Relaxed structures: Immm K2PtS2(011) on P3121 Te(10-10)

5 cells of K2PtS2(011) on 4 of Te(10-10), with [5-11] along [2-42-3]; the film is strained by +1.9% and −1.0% in the plane and −0.2% along its normal. The learned potential PET-MAD placed the film on the substrate, for up to three pairs of terminations. DFT then relaxed up to 6 Å on each side of the interface, with the rest of the substrate held and the rest of the film rigid, and the same atoms of each slab alone.

The interface (40 K, 20 Pt, 40 S and 72 Te atoms), relaxed in r2SCAN+rVV10:
172
Lattice="8.9331 5.9503 0 -8.9331 5.9503 0 0 0 57.6" pbc="T T F"
Te -6.184 5.838 6.78
Te -1.718 5.838 6.78
Te 2.749 5.838 6.78
Te 7.215 5.838 6.78
Te 1.069 1.902 7.693
Te -3.398 7.852 7.693
Te 1.069 7.852 7.693
Te 5.535 7.852 7.693
Te -1.65 3.876 8.805
Te 2.817 3.876 8.805
Te -1.65 9.827 8.805
Te 2.817 9.826 8.805
Te -8.361 5.936 10.701
Te -3.894 5.936 10.701
Te 0.573 5.936 10.701
Te 5.039 5.936 10.701
Te -1.185 1.983 11.714
Te -5.651 7.934 11.714
Te -1.185 7.934 11.714
Te 3.282 7.934 11.714
Te -3.874 3.967 12.741
Te 0.592 3.967 12.741
Te 5.059 3.967 12.741
Te 0.592 9.917 12.741
Te -6.107 5.95 14.556
Te -1.641 5.95 14.556
Te 2.826 5.95 14.556
Te 7.292 5.95 14.556
Te 1.048 1.983 15.583
Te -3.418 7.934 15.583
Te 1.048 7.934 15.583
Te 5.515 7.934 15.583
Te -1.641 3.967 16.609
Te 2.826 3.967 16.609
Te -1.641 9.917 16.609
Te 2.826 9.917 16.609
Te -8.341 5.95 18.425
Te -3.874 5.95 18.425
Te 0.592 5.95 18.425
Te 5.059 5.95 18.425
Te -1.185 1.983 19.451
Te -5.651 7.934 19.451
Te -1.185 7.934 19.451
Te 3.282 7.934 19.451
Te -3.874 3.967 20.477
Te 0.592 3.967 20.477
Te 5.059 3.967 20.477
Te 0.592 9.917 20.477
Te -6.107 5.95 22.293
Te -1.641 5.95 22.293
Te 2.826 5.95 22.293
Te 7.292 5.95 22.293
Te 1.048 1.983 23.319
Te -3.418 7.934 23.319
Te 1.048 7.934 23.319
Te 5.515 7.934 23.319
Te -1.655 3.987 24.344
Te 2.809 3.972 24.336
Te -1.651 9.912 24.325
Te 2.81 9.924 24.331
Te -8.377 5.949 26.239
Te -3.909 5.922 26.24
Te 5.074 5.915 26.206
Te 0.61 5.871 26.257
Te -1.277 1.93 27.324
Te -1.199 7.809 27.31
Te 3.229 7.83 27.291
Te -5.725 7.859 27.293
Te 0.566 9.88 28.218
Te -3.965 3.914 28.307
Te 4.927 3.969 28.253
Te 0.424 3.917 28.425
K 7.25 6.054 30.564
K -6.958 6.175 30.612
K 3.587 6.174 30.683
K -3.432 6.331 30.706
K 0.036 6.365 30.772
S -3.492 2.781 31.207
S 0.118 2.775 31.219
S 1.858 8.824 31.246
S 3.694 2.847 31.285
S -1.707 8.861 31.297
Pt -1.689 3.795 32.343
Pt -5.252 3.817 32.395
Pt 1.871 3.817 32.409
Pt 5.445 3.854 32.499
Pt 0.1 9.806 32.475
S -7.003 4.833 33.619
S -3.444 4.79 33.566
S 0.061 4.793 33.576
S 3.612 4.827 33.645
S 7.247 4.853 33.667
K 0.101 1.515 34.141
K 5.454 7.463 34.135
K -5.259 7.484 34.165
K -1.695 7.508 34.177
K 1.877 7.504 34.163
K -5.266 4.563 36.298
K -1.693 4.563 36.298
K 1.88 4.563 36.298
K 5.454 4.563 36.298
K 0.094 10.514 36.298
S -1.691 1.295 36.792
S 1.882 1.295 36.792
S -3.478 7.245 36.792
S 0.095 7.245 36.792
S 3.669 7.245 36.792
Pt 0.096 2.236 38.021
Pt -5.264 8.186 38.021
Pt -1.691 8.186 38.021
Pt 1.882 8.186 38.021
Pt 5.456 8.186 38.021
S -1.691 3.18 39.245
S 1.883 3.18 39.245
S -3.477 9.13 39.245
S 0.096 9.13 39.245
S 3.669 9.13 39.245
K -7.051 5.863 39.742
K -3.478 5.863 39.742
K 0.095 5.863 39.742
K 3.669 5.863 39.742
K 7.242 5.863 39.742
K -3.479 2.957 41.911
K 0.094 2.957 41.911
K 3.667 2.957 41.911
K -1.693 8.908 41.911
K 1.88 8.908 41.911
S -5.264 5.639 42.405
S -1.691 5.639 42.405
S 1.882 5.639 42.405
S 5.455 5.639 42.405
S 0.095 11.59 42.405
Pt -7.051 6.58 43.634
Pt -3.478 6.58 43.634
Pt 0.096 6.58 43.634
Pt 3.669 6.58 43.634
Pt 7.242 6.58 43.634
S 0.096 1.574 44.858
S -5.264 7.524 44.858
S -1.691 7.524 44.858
S 1.883 7.524 44.858
S 5.456 7.524 44.858
K -5.264 4.257 45.355
K -1.691 4.257 45.355
K 1.882 4.257 45.355
K 5.455 4.257 45.355
K 0.095 10.207 45.355
K -1.694 1.324 47.477
K 1.879 1.324 47.477
K -3.481 7.274 47.477
K 0.092 7.274 47.477
K 3.666 7.274 47.477
S -3.48 4.025 48.006
S 0.093 4.025 48.006
S 3.667 4.025 48.006
S -1.693 9.976 48.006
S 1.88 9.976 48.006
Pt -5.266 4.982 49.228
Pt -1.693 4.982 49.228
Pt 1.88 4.982 49.228
Pt 5.453 4.982 49.228
Pt 0.094 10.932 49.228
S -7.052 5.901 50.464
S -3.479 5.901 50.464
S 0.094 5.901 50.464
S 3.667 5.901 50.464
S 7.241 5.901 50.464
K -3.473 2.56 50.814
K 0.1 2.56 50.814
K 3.674 2.56 50.814
K -1.686 8.51 50.814
K 1.887 8.51 50.814

The strained slab of Immm K2PtS2(011) alone (40 K, 20 Pt and 40 S atoms), relaxed in r2SCAN+rVV10:
100
Lattice="8.9331 5.9503 0 -8.9331 5.9503 0 0 0 33.6" pbc="T T F"
K -7.053 6.228 6.824
K -3.477 6.23 6.824
K 0.096 6.226 6.822
K 3.668 6.23 6.825
K 7.241 6.228 6.823
S -3.479 2.9 7.14
S 0.094 2.899 7.139
S 3.667 2.899 7.14
S -1.692 8.85 7.139
S 1.881 8.849 7.14
Pt -5.266 3.819 8.384
Pt -1.691 3.819 8.384
Pt 1.881 3.818 8.384
Pt 5.455 3.818 8.383
Pt 0.095 9.769 8.384
S -7.052 4.776 9.618
S -3.478 4.776 9.617
S 0.095 4.776 9.618
S 3.668 4.775 9.617
S -1.692 10.726 9.617
K 0.097 1.541 10.139
K -5.264 7.49 10.138
K -1.69 7.49 10.138
K 1.882 7.491 10.139
K 5.455 7.491 10.138
K -5.265 4.542 12.275
K -1.692 4.542 12.275
K 1.881 4.542 12.275
K 5.454 4.542 12.275
K 0.095 10.493 12.275
S -1.69 1.274 12.769
S 1.883 1.274 12.769
S -3.477 7.224 12.769
S 0.096 7.224 12.769
S 3.669 7.224 12.769
Pt 0.097 2.215 13.998
Pt -5.263 8.165 13.998
Pt -1.69 8.165 13.998
Pt 1.883 8.165 13.998
Pt 5.456 8.165 13.998
S -1.69 3.159 15.222
S 1.883 3.159 15.222
S -3.477 9.109 15.222
S 0.097 9.109 15.222
S 3.67 9.109 15.222
K -7.05 5.842 15.719
K -3.477 5.842 15.719
K 0.096 5.842 15.719
K 3.669 5.842 15.719
K 7.243 5.842 15.719
K -3.479 2.936 17.888
K 0.095 2.936 17.888
K 3.668 2.936 17.888
K -1.692 8.887 17.888
K 1.881 8.887 17.888
S -5.264 5.618 18.382
S -1.691 5.618 18.382
S 1.883 5.618 18.382
S 5.456 5.618 18.382
S 0.096 11.569 18.382
Pt -7.05 6.559 19.611
Pt -3.477 6.559 19.611
Pt 0.097 6.559 19.611
Pt 3.67 6.559 19.611
Pt 7.243 6.559 19.611
S 0.097 1.553 20.835
S -5.263 7.503 20.835
S -1.69 7.503 20.835
S 1.883 7.503 20.835
S 5.457 7.503 20.835
K -5.264 4.236 21.333
K -1.69 4.236 21.333
K 1.883 4.236 21.333
K 5.456 4.236 21.333
K 0.096 10.186 21.333
K -1.693 1.303 23.454
K 1.88 1.303 23.454
K -3.48 7.253 23.454
K 0.093 7.253 23.454
K 3.667 7.253 23.454
S -3.479 4.004 23.983
S 0.094 4.004 23.983
S 3.667 4.004 23.983
S -1.692 9.955 23.983
S 1.881 9.955 23.983
Pt -5.265 4.961 25.206
Pt -1.692 4.961 25.206
Pt 1.881 4.961 25.206
Pt 5.454 4.961 25.206
Pt 0.094 10.911 25.206
S -7.051 5.88 26.441
S -3.478 5.88 26.441
S 0.095 5.88 26.441
S 3.668 5.88 26.441
S 7.242 5.88 26.441
K -3.472 2.539 26.791
K 0.101 2.539 26.791
K 3.675 2.539 26.791
K -1.685 8.489 26.791
K 1.888 8.489 26.791
